Relaxed crystal structures

Co2Si3 (Pcca), relaxed in r2SCAN:
{"group": "Pcca", "cell": {"a": 4.933, "b": 5.832, "c": 8.138}, "sites": [["Co", "4d", 0.25, 0, 0.0429], ["Co", "4e", 0.25, 0.5, 0.1928], ["Si", "4c", 0, 0.1463, 0.25], ["Si", "8f", 0.0886, 0.3155, 0.9308]]}

PrCo2In (Pmma), relaxed in PBEsol:
{"group": "Pmma", "cell": {"a": 5.084, "b": 3.991, "c": 7.248}, "sites": [["Pr", "2e", 0.25, 0, 0.2902], ["Co", "2b", 0, 0.5, 0], ["Co", "2e", 0.25, 0, 0.9215], ["In", "2f", 0.25, 0.5, 0.668]]}

Er2Re3Co (P63/mmc), relaxed in r2SCAN:
{"group": "P6_3/mmc", "cell": {"a": 5.208, "c": 8.952}, "sites": [["Er", "4f", "1/3", "2/3", 0.0632], ["Re", "6h", 0.8322, 0.6644, 0.25], ["Co", "2a", 0, 0, 0]]}
